Relaxed point defects in BiAlB2O6 (C2)

Each is one defect in a periodic cell, named by the atoms that it adds and removes. Nearby atoms may have rearranged, and its site needn't be the most stable one. Unless it was free, the lattice is the bulk crystal's, which may come from another functional.

One O vacancy (Al8B16Bi8O47, charge +2), loosely relaxed in r2SCAN:
79
Lattice="-5.7702 -5.4211 -6.4981 -5.7702 5.4211 -6.4981 9.2616 -5.4211 -6.8193" pbc="T T T"
Al 0.603 -4.012 -16.541
O -0.698 -5.015 -16.017
O -4.263 -2.141 -15.625
O -2.794 -5.664 -15.158
O 0.965 -2.955 -15.163
O 0.935 -8.448 -15.051
B -1.622 -4.892 -15.055
O -6.466 -2.964 -15.061
B -5.378 -2.112 -14.877
O 2.029 -6.66 -14.056
O 2.131 -1.255 -14.075
O -1.542 -4.171 -13.888
O -5.549 -1.3 -13.777
Bi -4.057 -5.275 -13.225
Bi -0.242 -2.631 -13.19
Bi -0.295 -7.593 -13.051
Bi -7.813 -2.554 -13.107
Bi -4.229 0.107 -12.971
O 1.187 -3.999 -12.432
O -2.772 -1.339 -12.401
O 1.322 -8.67 -11.767
B 4.875 -7.671 -11.574
O 2.122 -5.899 -11.457
B 1.087 -4.951 -11.451
B 4.879 -2.074 -11.501
O 2.252 -0.031 -11.393
O -1.551 -2.99 -11.282
B -2.695 -2.186 -11.317
B -6.432 0.546 -11.174
B 1.206 0.847 -11.214
O -5.308 -0.323 -11.13
O 3.889 -7.904 -10.684
Al 2.228 -7.476 -10.68
O 0.07 -5.143 -10.594
O 3.908 -2.209 -10.585
O 0.143 0.483 -10.499
O -3.614 -2.346 -10.342
O -7.335 0.414 -10.214
Al 2.574 -1.229 -10.089
Al -1.14 -4.086 -9.95
Al -1.18 1.42 -9.9
Al -4.93 -1.412 -9.756
O 5.059 -4.894 -9.559
O 1.258 -2.227 -9.586
O -2.449 -5.067 -9.415
O -2.511 0.46 -9.389
O -6.293 -2.328 -9.214
B 0.395 -2.188 -8.556
O -4.506 -5.733 -8.503
B -3.36 -4.917 -8.452
B 4.567 -4.371 -8.522
O -0.671 -3.107 -8.54
O -4.534 -0.311 -8.431
B -3.422 0.549 -8.402
B -7.218 -2.146 -8.254
B -7.166 3.299 -8.324
O 4.177 -3.852 -7.438
O 0.428 -1.374 -7.447
O -3.323 -4.105 -7.342
O -3.397 1.363 -7.301
Bi -5.674 -5.251 -6.611
Bi -1.959 -2.628 -6.611
Bi -5.744 0.142 -6.484
O 3.172 -1.283 -5.962
O -0.663 1.411 -5.869
O -0.615 -4.075 -5.79
O -4.413 -1.394 -5.825
O -4.377 4.145 -5.8
B 3.109 -2.123 -4.869
O 4.272 -2.918 -4.792
O 0.473 -0.305 -4.782
B -0.626 0.558 -4.799
O -3.214 -3.004 -4.654
O -3.235 2.539 -4.591
O 2.138 -2.315 -3.98
O -1.532 0.438 -3.804
Al 0.83 -1.344 -3.389
Al -2.758 1.494 -3.271
O -0.477 -2.291 -2.794

One O vacancy (Al8B16Bi8O47, charge +1, atomic moments summing to 0.7 μB), loosely relaxed in r2SCAN:
79
Lattice="-5.7702 -5.4211 -6.4981 -5.7702 5.4211 -6.4981 9.2616 -5.4211 -6.8193" pbc="T T T"
Al 0.618 -4.059 -16.526
O -0.69 -5.053 -16.007
O -4.232 -2.225 -15.597
O -2.808 -5.679 -15.187
O 0.98 -2.992 -15.156
O 1.074 -8.432 -15.072
B -1.635 -4.913 -15.067
O -6.48 -2.802 -15.013
B -5.322 -2.027 -14.844
O 2.145 -1.285 -14.069
O 2.151 -6.671 -14.017
O -1.583 -4.159 -13.919
O -5.421 -1.163 -13.784
Bi -4.049 -5.258 -13.249
Bi -0.251 -2.658 -13.183
Bi -0.264 -7.66 -13.084
Bi -7.765 -2.432 -13.05
Bi -4.067 0.19 -12.914
O 1.179 -4.049 -12.426
O -2.673 -1.343 -12.36
O 1.379 -8.63 -11.742
B 4.905 -7.664 -11.531
B 4.859 -2.033 -11.504
O 2.223 -5.843 -11.369
B 1.12 -4.969 -11.408
O 2.222 -0.018 -11.412
O -1.51 -3.048 -11.267
B -2.601 -2.165 -11.26
B 1.227 0.913 -11.178
O -5.275 -0.352 -11.069
B -6.398 0.49 -11.131
O 3.834 -2.228 -10.657
O 3.926 -7.867 -10.625
Al 2.258 -7.445 -10.635
O 0.135 -5.155 -10.516
O 0.197 0.592 -10.394
O -3.452 -2.247 -10.221
O -7.33 0.36 -10.187
Al 2.532 -1.226 -10.118
Al -1.108 -4.123 -9.914
Al -1.143 1.535 -9.837
O 5.094 -4.918 -9.687
Al -4.809 -1.344 -9.675
O 1.173 -2.169 -9.634
O -2.439 -5.084 -9.392
O -2.446 0.557 -9.301
B 3.974 -4.906 -9.087
O -6.083 -2.356 -9.108
B 0.36 -2.171 -8.564
O -4.523 -5.717 -8.512
O 2.905 -4.958 -8.463
O -0.672 -3.124 -8.512
B -3.361 -4.925 -8.44
O -4.465 -0.211 -8.357
B -3.368 0.665 -8.33
B -7.176 3.294 -8.336
B -7.072 -2.165 -8.217
O 0.404 -1.362 -7.453
O -3.321 -4.131 -7.318
O -3.365 1.516 -7.255
Bi -5.709 -5.225 -6.625
Bi -1.948 -2.667 -6.577
Bi -5.707 0.147 -6.427
O 3.105 -1.324 -6.002
O -0.622 1.519 -5.857
O -4.364 -1.375 -5.77
O -4.377 4.215 -5.784
O -0.611 -4.113 -5.741
B 3.071 -2.122 -4.88
O 4.237 -2.892 -4.756
O 0.467 -0.237 -4.787
B -0.617 0.65 -4.798
O -3.211 -3.04 -4.624
O -3.23 2.633 -4.544
O 2.086 -2.296 -3.995
O -1.534 0.526 -3.821
Al 0.801 -1.303 -3.412
Al -2.787 1.537 -3.238
O -0.526 -2.242 -2.848

One Al vacancy (Al7B16Bi8O48, charge -3), loosely relaxed in r2SCAN:
79
Lattice="-5.7702 -5.4211 -6.4981 -5.7702 5.4211 -6.4981 9.2616 -5.4211 -6.8193" pbc="T T T"
Al 0.291 -3.923 -16.851
O -0.538 -5.134 -15.835
O 0.839 -2.9 -15.392
O 1.043 -8.252 -15.159
O -2.688 -5.788 -15.08
O -4.973 -3.781 -15.094
B -1.54 -4.963 -14.984
O -6.741 -2.391 -14.939
B -5.412 -2.609 -14.537
O 1.919 -6.289 -14.291
O 2.067 -1.401 -14.078
O -1.616 -4.082 -13.929
O -4.795 -1.849 -13.607
Bi -0.226 -2.543 -13.34
Bi 3.454 -10.667 -13.233
Bi -3.985 -5.247 -13.244
Bi -0.312 -7.951 -13.14
Bi 3.342 -5.337 -13.099
Bi -7.811 -2.386 -12.913
O 1.129 -3.931 -12.488
O -2.453 -0.861 -12.179
O 2.004 -5.88 -11.518
B 1.023 -4.933 -11.497
B 1.006 0.452 -11.495
O 4.435 -9.181 -11.377
B 4.851 -2.166 -11.444
O 2.157 -0.369 -11.396
B -6.51 0.783 -11.388
O -1.58 -2.83 -11.321
B -2.589 -1.86 -11.259
O -5.388 -0.018 -11.203
O -7.637 0.568 -10.682
O 0.009 -5.004 -10.608
O 0.002 0.28 -10.646
O 3.897 -2.338 -10.524
O -3.577 -2 -10.354
Al -1.215 -3.962 -10.026
Al 6.45 -3.961 -9.956
Al 2.619 -1.335 -9.988
Al -4.901 -1.002 -9.831
Al -0.826 1.49 -9.626
O -2.595 -4.831 -9.489
O 1.344 -2.343 -9.454
O 5.228 -5.005 -9.373
O -6.218 -2.002 -9.299
O -2.161 0.565 -8.975
O -0.739 -2.988 -8.622
O 3.242 -5.892 -8.456
B 4.216 -4.938 -8.482
B 0.388 -2.171 -8.535
O -4.418 -0.004 -8.467
O -4.505 -5.684 -8.434
B -3.419 -4.804 -8.425
B -7.209 -1.863 -8.396
B -7.24 3.28 -8.423
B -3.291 0.787 -8.276
O 4.106 -3.936 -7.492
O 0.397 -1.315 -7.465
O -3.293 -4.034 -7.294
O -3.432 1.708 -7.252
Bi 1.884 -5.35 -6.884
Bi -1.979 -2.39 -6.744
O 6.847 -4.088 -6.052
O -4.977 -1.826 -6.051
O -0.593 -3.716 -5.911
O 3.168 -1.404 -5.898
O -0.73 1.386 -5.866
O -4.418 4.115 -5.691
B -4.375 -2.594 -5.116
O -3.043 -2.386 -4.717
B 3.215 -2.144 -4.734
O 0.475 -0.269 -4.728
B -0.607 0.615 -4.736
O 4.394 -2.908 -4.585
O -3.286 2.433 -4.541
O 2.226 -2.253 -3.826
O -1.43 0.591 -3.672
Al 0.872 -1.303 -3.33
O -0.48 -2.255 -2.831

One Al vacancy (Al7B16Bi8O48, charge -2, atomic moments summing to 0.9 μB), loosely relaxed in r2SCAN:
79
Lattice="-5.7702 -5.4211 -6.4981 -5.7702 5.4211 -6.4981 9.2616 -5.4211 -6.8193" pbc="T T T"
Al 0.306 -3.934 -16.848
O -0.525 -5.147 -15.837
O 0.844 -2.901 -15.395
O 1.023 -8.256 -15.147
O -2.685 -5.781 -15.083
O -4.996 -3.782 -15.09
B -1.533 -4.962 -14.992
O -6.778 -2.405 -14.937
B -5.454 -2.616 -14.538
O 1.934 -6.331 -14.225
O 2.061 -1.391 -14.089
O -1.605 -4.067 -13.948
O -4.836 -1.847 -13.607
Bi -0.216 -2.527 -13.366
Bi 3.457 -10.674 -13.245
Bi -3.986 -5.254 -13.236
Bi 3.451 -5.348 -13.178
Bi -0.333 -7.957 -13.115
Bi -7.843 -2.394 -12.902
O 1.157 -3.91 -12.508
O -2.481 -0.887 -12.219
B 1.077 -4.846 -11.477
B 1.001 0.456 -11.49
O 4.454 -9.175 -11.378
O 2.139 -5.722 -11.447
B 4.842 -2.175 -11.437
O 2.154 -0.36 -11.397
B -6.499 0.767 -11.396
O -1.572 -2.834 -11.335
B -2.584 -1.881 -11.277
O -5.37 -0.046 -11.219
O -7.608 0.562 -10.669
O 0.057 -4.982 -10.611
O -0.009 0.271 -10.648
O 3.894 -2.341 -10.513
O -3.569 -1.999 -10.362
Al -1.205 -3.966 -10.037
Al 2.618 -1.328 -9.99
Al 6.439 -3.969 -9.948
Al -4.903 -1.031 -9.832
Al -0.841 1.477 -9.631
O -2.58 -4.842 -9.5
O 1.346 -2.343 -9.466
O 5.188 -4.996 -9.37
O -6.238 -1.988 -9.284
O -2.192 0.558 -8.991
O -0.732 -2.995 -8.633
O 3.137 -5.782 -8.501
B 4.173 -4.878 -8.496
B 0.395 -2.175 -8.545
O -4.439 -0.03 -8.454
O -4.492 -5.689 -8.433
B -3.403 -4.812 -8.433
B -7.224 -1.884 -8.37
B -7.234 3.281 -8.429
B -3.302 0.773 -8.269
O 4.078 -3.928 -7.477
O 0.406 -1.328 -7.467
O -3.275 -4.033 -7.307
O -3.452 1.665 -7.227
Bi 1.786 -5.362 -6.814
Bi -1.953 -2.394 -6.762
O -4.938 -1.821 -6.051
O 6.843 -4.069 -6.037
O -0.577 -3.76 -5.938
O 3.181 -1.396 -5.891
O -0.748 1.389 -5.854
O -4.427 4.099 -5.691
B -4.336 -2.597 -5.113
O -3.009 -2.399 -4.717
B 3.212 -2.144 -4.731
O 0.465 -0.271 -4.73
B -0.619 0.61 -4.728
O 4.393 -2.909 -4.582
O -3.298 2.417 -4.536
O 2.216 -2.265 -3.835
O -1.44 0.586 -3.659
Al 0.873 -1.299 -3.332
O -0.469 -2.266 -2.827

One B vacancy (Al8B15Bi8O48, charge -3), loosely relaxed in r2SCAN:
79
Lattice="-5.7702 -5.4211 -6.4981 -5.7702 5.4211 -6.4981 9.2616 -5.4211 -6.8193" pbc="T T T"
Al 0.588 -4.375 -16.557
O -0.578 -5.383 -15.758
O -4.292 -2.212 -15.679
O -1.506 -2.185 -15.496
O -2.876 -5.692 -15.262
O 1.059 -3.188 -15.288
O 1.027 -8.256 -15.24
B -1.64 -5.111 -14.985
O -6.495 -2.799 -15.04
B -5.344 -1.995 -14.897
O 2.114 -1.33 -14.298
O 2.243 -6.794 -13.947
O -1.615 -4.409 -13.814
O -5.457 -1.124 -13.844
Bi -0.49 -2.605 -13.667
Bi -0.141 -7.634 -13.272
Bi -4.109 -5.203 -13.337
Bi 3.64 -5.383 -13.092
Bi -7.812 -2.366 -13.131
O 1.098 -9.238 -12.587
O 1.277 -4.362 -12.484
O -2.715 -1.381 -12.409
B 4.763 -2.096 -11.633
O 2.178 -0.159 -11.536
B 1.119 0.754 -11.52
B 1.282 -5.061 -11.34
O -1.481 -3.064 -11.33
B -2.566 -2.214 -11.307
O 2.463 -5.907 -11.119
O -5.273 -0.562 -11.118
B -6.405 0.295 -11.114
O 3.776 -2.223 -10.739
O 0.236 0.687 -10.504
O 0.284 -5.134 -10.408
O -3.411 -2.305 -10.254
Al 2.463 -1.258 -10.174
Al 6.31 -3.881 -10.085
O -7.25 0.101 -10.075
Al -1.101 1.625 -9.955
Al -1.034 -4.092 -9.947
Al -4.748 -1.415 -9.669
O 1.143 -2.18 -9.619
Al 2.912 -6.679 -9.533
O 4.922 -4.704 -9.484
O -2.428 0.638 -9.475
O -2.405 -5.072 -9.433
O -5.974 -2.453 -9.038
O -4.513 -5.805 -8.64
B -3.412 -4.911 -8.564
B 0.278 -2.159 -8.563
O 2.87 -5.244 -8.453
B 4.024 -4.463 -8.493
O -0.717 -3.091 -8.534
O -4.413 -0.17 -8.479
B -3.355 0.719 -8.49
B -7.183 3.188 -8.509
B -7.012 -2.172 -8.23
O -3.573 -4.052 -7.515
O 4.149 -3.556 -7.484
O 0.347 -1.269 -7.506
O -3.35 1.617 -7.447
Bi -5.756 -5.232 -6.733
Bi 1.643 -5.195 -6.414
Bi -2.539 -2.713 -6.157
O 3.055 -1.186 -6.04
O -0.713 1.584 -5.858
O -4.478 4.107 -5.941
O -4.22 -1.367 -5.815
O -0.689 -4.293 -5.67
B 3.091 -2.03 -4.972
O 4.3 -2.706 -4.801
O 0.394 -0.164 -4.819
B -0.709 0.7 -4.81
O -3.528 -3.842 -4.747
O -3.341 2.549 -4.676
O 2.064 -2.306 -4.141
O -1.633 0.572 -3.835
Al 0.772 -1.333 -3.548
O -0.566 -2.291 -3.064

One B vacancy (Al8B15Bi8O48, charge -2, atomic moments summing to 0.8 μB), loosely relaxed in r2SCAN:
79
Lattice="-5.7702 -5.4211 -6.4981 -5.7702 5.4211 -6.4981 9.2616 -5.4211 -6.8193" pbc="T T T"
Al 0.536 -4.18 -16.63
O -0.702 -5.209 -15.985
O -4.298 -2.254 -15.641
O -1.507 -2.227 -15.541
O 0.992 -8.24 -15.225
O -2.882 -5.717 -15.243
O 1.061 -3.161 -15.246
B -1.658 -5.065 -15.062
O -6.508 -2.81 -15.015
B -5.354 -2.022 -14.863
O 2.137 -1.323 -14.247
O 2.192 -6.746 -13.956
O -1.541 -4.444 -13.845
O -5.45 -1.134 -13.82
Bi -0.532 -2.573 -13.708
Bi -4.103 -5.262 -13.315
Bi -0.208 -7.683 -13.23
Bi 3.512 -5.331 -13.072
Bi -7.819 -2.381 -13.097
O 1.43 -4.374 -12.449
O -2.707 -1.413 -12.443
B 4.775 -2.077 -11.599
O 2.185 -0.149 -11.525
B 1.107 0.743 -11.503
B 1.33 -5.11 -11.32
O -1.508 -3.088 -11.333
B -2.587 -2.233 -11.319
O 2.476 -5.991 -11.126
O -5.288 -0.421 -11.082
B -6.443 0.388 -11.145
O 3.775 -2.24 -10.725
O 0.292 -5.162 -10.455
O 0.233 0.662 -10.48
O -3.458 -2.282 -10.287
Al 2.465 -1.263 -10.175
O -7.357 0.213 -10.177
Al 6.312 -3.884 -10.072
Al -1.031 -4.13 -9.981
Al -1.107 1.592 -9.919
Al -4.775 -1.367 -9.679
O 1.145 -2.204 -9.636
Al 2.892 -6.738 -9.535
O -2.39 -5.118 -9.471
O 4.93 -4.725 -9.478
O -2.43 0.607 -9.412
O -6.034 -2.38 -9.072
O -4.505 -5.796 -8.628
B -3.37 -4.956 -8.569
B 0.302 -2.205 -8.573
O 2.871 -5.299 -8.47
B 4.022 -4.505 -8.499
O -0.696 -3.151 -8.547
B -7.166 3.2 -8.462
O -4.405 -0.212 -8.403
B -3.359 0.7 -8.43
B -7.061 -2.132 -8.242
O -3.449 -4.122 -7.489
O 4.114 -3.622 -7.465
O 0.366 -1.35 -7.488
O -3.377 1.613 -7.403
Bi -5.763 -5.226 -6.714
Bi 1.685 -5.205 -6.438
Bi -2.259 -2.738 -6.358
O 6.84 -3.832 -6.077
O 3.066 -1.225 -6.016
O -4.448 4.17 -5.878
O -4.191 -1.355 -5.832
O -0.718 1.559 -5.846
O -0.703 -4.222 -5.741
B 3.081 -2.066 -4.942
O -3.435 -3.455 -4.8
O 4.285 -2.757 -4.779
O 0.376 -0.204 -4.817
B -0.713 0.681 -4.793
O -3.339 2.551 -4.658
O 2.055 -2.332 -4.114
O -1.625 0.571 -3.804
Al 0.776 -1.34 -3.523
O -0.547 -2.304 -3.01

One Bi vacancy (Al8B16Bi7O48, charge -2, atomic moments summing to 0.8 μB), loosely relaxed in r2SCAN:
79
Lattice="-5.7702 -5.4211 -6.4981 -5.7702 5.4211 -6.4981 9.2616 -5.4211 -6.8193" pbc="T T T"
O -0.843 -5.106 -16.157
O 0.949 -3.251 -15.375
O 1.1 -8.395 -15.098
O -2.794 -5.796 -15.098
B -1.684 -4.945 -15.119
O -6.555 -2.797 -14.923
B -5.442 -1.953 -14.904
O 1.906 -1.528 -14.212
O 2.166 -6.608 -14.089
O -1.582 -4.091 -14.053
O -5.408 -1.079 -13.852
Bi -0.154 -2.551 -13.446
Bi 3.485 -5.151 -13.313
Bi -4.023 -5.348 -13.162
Bi -0.169 -7.978 -13.111
Bi -7.884 -2.526 -12.865
O 1.137 -3.957 -12.568
O -2.638 -1.074 -12.461
B 4.809 -7.504 -11.507
B 1.088 -4.782 -11.473
O 2.214 -5.61 -11.371
O -1.495 -2.803 -11.401
B 4.951 -2.34 -11.364
B -2.602 -1.95 -11.411
B -6.464 0.605 -11.37
O 2.063 -0.455 -11.344
B 1.118 0.511 -11.295
O -5.267 -0.105 -11.202
O 0.1 -4.914 -10.583
O -7.51 0.298 -10.584
O 3.929 -7.579 -10.488
O 3.927 -2.449 -10.501
O -3.533 -2.093 -10.443
O 0.241 0.534 -10.238
Al -1.206 -3.914 -10.051
Al 2.601 -6.613 -9.96
Al 2.614 -1.411 -10.03
Al -8.815 1.244 -9.976
Al 6.529 -4.17 -9.85
Al -4.876 -1.189 -9.855
Al -1.076 1.515 -9.778
O -2.527 -4.894 -9.593
O 1.265 -7.525 -9.367
O 1.37 -2.432 -9.361
O -6.201 -2.159 -9.326
O -6.216 2.967 -9.34
O 5.238 -5.125 -9.225
O -2.381 0.516 -9.237
O 2.993 -5.524 -8.619
O -0.804 -2.938 -8.623
O -4.336 -5.901 -8.485
B -3.396 -4.93 -8.53
B 0.375 -2.192 -8.5
B -7.224 3.07 -8.456
B 4.188 -4.815 -8.444
O -4.497 -0.178 -8.447
B -7.088 -2.08 -8.314
B -3.369 0.649 -8.349
O -3.349 -4.027 -7.48
O 4.163 -3.921 -7.409
O 0.374 -1.355 -7.412
O -3.42 1.477 -7.256
Bi 1.753 -5.051 -6.664
Bi -2.124 -2.564 -6.722
O -0.671 -3.927 -5.911
O 3.115 -1.346 -5.919
O 6.845 -3.999 -5.84
O -0.696 1.337 -5.766
O -4.445 -1.186 -5.728
O -4.143 3.934 -5.579
B 3.11 -2.19 -4.836
O -3.389 -2.987 -4.734
O 4.293 -2.926 -4.703
O 0.508 -0.374 -4.731
B -0.596 0.481 -4.701
O -3.242 2.157 -4.46
O 2.106 -2.443 -3.988
O -1.435 0.326 -3.66
Al 0.87 -1.42 -3.309

One interstitial O atom (Al8B16Bi8O49, charge -2), loosely relaxed in r2SCAN:
81
Lattice="-5.7702 -5.4211 -6.4981 -5.7702 5.4211 -6.4981 9.2616 -5.4211 -6.8193" pbc="T T T"
Al 0.32 -4.59 -16.795
O -0.483 -5.309 -15.392
O 0.872 -3.132 -15.425
O 1.107 -8.415 -15.112
O -2.84 -5.594 -15.123
O -6.544 -2.848 -15.042
B -5.418 -2.036 -14.957
B -1.634 -4.938 -14.825
O 2.003 -1.453 -14.26
O 2.304 -6.795 -13.972
O -1.754 -3.966 -13.866
O -5.385 -1.202 -13.866
Bi -0.124 -2.587 -13.454
Bi -0.149 -7.909 -13.249
Bi -4.085 -5.156 -13.188
Bi -7.958 -2.482 -13.02
O 1.171 -4.053 -12.586
O -2.607 -1.189 -12.411
O -6.413 -3.799 -12.291
B 1.163 -4.823 -11.451
B 4.866 -7.641 -11.413
B 4.928 -1.791 -11.436
O 2.111 -0.41 -11.391
B 1.088 0.547 -11.401
O 2.29 -5.657 -11.345
O -1.382 -2.816 -11.27
B -2.534 -2.048 -11.342
O -9.824 -0.322 -11.152
B -6.395 0.5 -11.185
O -5.203 -0.249 -11.149
O 0.219 -4.916 -10.501
O 3.949 -7.707 -10.425
O -3.486 -2.252 -10.402
O 4.011 -2.216 -10.432
O 0.179 0.52 -10.405
O -7.286 0.309 -10.217
Al 2.658 -6.669 -9.935
Al -1.098 -3.942 -9.945
Al 2.635 -1.33 -9.949
Al -1.133 1.527 -9.916
Al -4.815 -1.338 -9.807
O 5.047 -4.851 -9.567
O -2.427 -4.958 -9.489
O 1.311 -7.593 -9.398
O -2.453 0.545 -9.387
O 1.337 -2.294 -9.323
O -6.088 -2.342 -9.223
O 3.032 -5.578 -8.588
B 4.146 -4.722 -8.579
B -7.291 3.154 -8.557
O -4.409 -5.843 -8.536
B -3.353 -4.924 -8.512
O -0.744 -2.998 -8.479
B 0.364 -2.142 -8.409
O -4.396 -0.354 -8.395
B -3.295 0.507 -8.346
B -7.004 -2.19 -8.249
O 4.193 -3.89 -7.49
O -3.374 -4.104 -7.408
O 0.339 -1.273 -7.347
O -3.222 1.191 -7.159
Bi 1.757 -5.2 -6.615
Bi -2.098 -2.672 -6.503
Bi -5.653 0.171 -6.434
Bi -5.642 5.227 -6.448
O 6.88 -4.009 -5.965
O 3.115 -1.171 -5.964
O -4.793 3.354 -6.035
O -0.708 -4.128 -5.811
O -4.343 -1.303 -5.62
B 3.094 -2.069 -4.929
O 4.24 -2.868 -4.812
B -0.672 0.713 -4.768
O -3.396 -3.186 -4.653
O 0.45 -0.135 -4.719
O -3.088 2.781 -4.502
O 2.071 -2.296 -4.084
O -1.649 0.514 -3.871
Al 0.791 -1.325 -3.448
Al -2.887 1.556 -3.259
O -0.563 -2.292 -3.021

One interstitial O atom (Al8B16Bi8O49, charge -1, atomic moments summing to 0.9 μB), loosely relaxed in r2SCAN:
81
Lattice="-5.7702 -5.4211 -6.4981 -5.7702 5.4211 -6.4981 9.2616 -5.4211 -6.8193" pbc="T T T"
O -0.555 -5.706 -17.666
Al 0.491 -4.408 -16.652
O -4.404 -2.252 -15.87
O -0.468 -5.283 -15.437
O 0.913 -3.118 -15.339
O -2.824 -5.629 -15.183
O 1.087 -8.388 -15.142
O -6.531 -2.854 -15.055
B -5.38 -2.075 -14.96
B -1.652 -4.951 -14.874
O 1.993 -1.376 -14.236
O 2.272 -6.775 -13.978
O -1.75 -4.005 -13.893
O -5.354 -1.233 -13.874
Bi -0.191 -7.909 -13.264
Bi -0.194 -2.628 -13.333
Bi -4.123 -5.224 -13.224
Bi -7.883 -2.432 -13.057
O 1.131 -4.1 -12.536
O -2.588 -1.269 -12.394
O -6.404 -3.817 -12.328
B 4.916 -7.654 -11.416
B 1.138 -4.905 -11.421
B 4.949 -1.747 -11.42
O 2.085 -0.392 -11.44
B 1.054 0.557 -11.428
O 2.278 -5.719 -11.326
O -1.415 -2.933 -11.272
B -2.538 -2.105 -11.307
B -6.322 0.518 -11.172
O -5.157 -0.268 -11.149
O 0.18 -5.034 -10.488
O 3.956 -2.234 -10.546
O 4.003 -7.737 -10.427
O 0.151 0.51 -10.432
O -3.452 -2.249 -10.327
O -7.192 0.363 -10.173
Al 2.595 -1.34 -10.017
Al 2.692 -6.728 -9.927
Al -1.121 -4.045 -9.928
Al -1.15 1.525 -9.924
Al -4.795 -1.323 -9.772
O 5.039 -4.831 -9.61
O -2.477 -5.002 -9.446
O 1.305 -2.316 -9.405
O -2.464 0.555 -9.369
O -6.079 -2.325 -9.206
O -4.558 -5.709 -8.571
O 3.07 -5.635 -8.586
B 4.155 -4.743 -8.604
B -3.41 -4.91 -8.482
O -0.736 -3.075 -8.495
B 0.351 -2.192 -8.466
B -7.276 3.195 -8.511
O -4.411 -0.311 -8.368
B -7.02 -2.17 -8.258
B -3.323 0.572 -8.341
O 4.186 -3.907 -7.517
O 0.32 -1.318 -7.409
O -3.361 -4.158 -7.332
O -3.28 1.328 -7.197
Bi 1.807 -5.243 -6.615
Bi -2.045 -2.698 -6.524
Bi -5.663 0.134 -6.407
O 6.847 -3.999 -5.993
O 3.076 -1.207 -5.982
O -4.633 3.743 -6.049
O -0.644 -4.118 -5.799
O -4.335 -1.354 -5.655
B 3.077 -2.072 -4.917
O 4.221 -2.878 -4.824
O 0.41 -0.192 -4.793
B -0.681 0.698 -4.805
O -3.296 -3.151 -4.619
O -3.11 2.793 -4.543
O 2.088 -2.258 -4.022
O -1.638 0.539 -3.881
Al 0.77 -1.297 -3.456
Al -2.89 1.577 -3.291
O -0.566 -2.266 -2.976
Bi -0.054 -0.027 -0.09

One interstitial Al atom (Al9B16Bi8O48, charge +3), loosely relaxed in r2SCAN:
81
Lattice="-5.7702 -5.4211 -6.4981 -5.7702 5.4211 -6.4981 9.2616 -5.4211 -6.8193" pbc="T T T"
Al 0.525 -4.103 -16.383
O -4.356 -2.378 -15.923
O -0.693 -5.133 -15.804
O 1.011 -8.353 -15.154
O -2.827 -5.758 -15.067
O 0.983 -3.012 -15.137
O -6.436 -3.012 -15.041
B -5.278 -2.217 -14.971
B -1.701 -4.94 -14.934
O 2.155 -6.682 -14.01
O 2.11 -1.353 -14.005
O -1.737 -4.08 -13.873
O -5.228 -1.405 -13.856
Bi 3.129 -10.499 -13.408
Bi -0.319 -7.945 -13.229
Bi 3.538 -5.296 -13.194
Bi -0.317 -2.639 -13.162
Bi -4.018 -5.33 -13.103
Bi -7.591 -2.601 -13.139
O 1.068 -4.101 -12.48
O -2.554 -1.222 -12.363
Al -8.684 0.683 -12.142
O -9.872 -0.644 -12.014
B 4.864 -7.688 -11.517
B 5.079 -1.783 -11.467
B 1.081 -4.955 -11.409
O 2.254 -0.202 -11.391
B 1.064 0.543 -11.413
O 2.221 -5.769 -11.34
O -1.602 -3.027 -11.291
B -2.652 -2.093 -11.302
B -6.49 0.546 -11.269
O -5.296 -0.015 -11.083
O 4.013 -2.087 -10.732
O 4.035 -7.711 -10.476
O 0.118 -5.121 -10.477
O -7.638 0.27 -10.519
O -3.6 -2.165 -10.361
O 0.173 0.362 -10.445
Al 2.677 -6.78 -9.972
Al -1.208 -4.149 -10.001
Al 2.66 -1.29 -10.04
Al -1.132 1.336 -9.879
Al -4.891 -1.187 -9.779
O 4.977 -4.772 -9.7
O 1.364 -2.341 -9.553
O -2.589 -4.979 -9.418
O -6.243 -2.142 -9.3
O -2.345 0.332 -9.159
O -6.233 3.075 -9.244
B 4.128 -4.748 -8.671
O -0.73 -3.046 -8.66
O 3.079 -5.7 -8.62
B 0.446 -2.239 -8.611
O -4.62 -5.641 -8.432
B -3.477 -4.874 -8.434
O -4.49 -0.214 -8.358
B -7.143 -2.062 -8.303
B -3.348 0.591 -8.292
B -7.155 3.234 -8.287
O 4.093 -3.93 -7.567
O 0.396 -1.482 -7.444
O -3.277 -4.071 -7.281
O -3.343 1.479 -7.248
Bi -1.76 -2.263 -6.923
Bi 1.896 -5.281 -6.744
O 6.782 -4.107 -6.063
O -1.1 -4.2 -5.956
O 3.089 -1.366 -5.865
O -0.62 1.269 -5.912
O -4.34 -1.459 -5.784
O 4.2 -3.087 -4.78
B 3.109 -2.207 -4.772
B -0.67 0.506 -4.761
O -3.405 -3.309 -4.654
O 0.378 -0.43 -4.724
O -3.106 2.771 -4.634
O 2.214 -2.298 -3.773
O -1.599 0.525 -3.801
Al 0.851 -1.358 -3.285
Al -2.885 1.578 -3.313
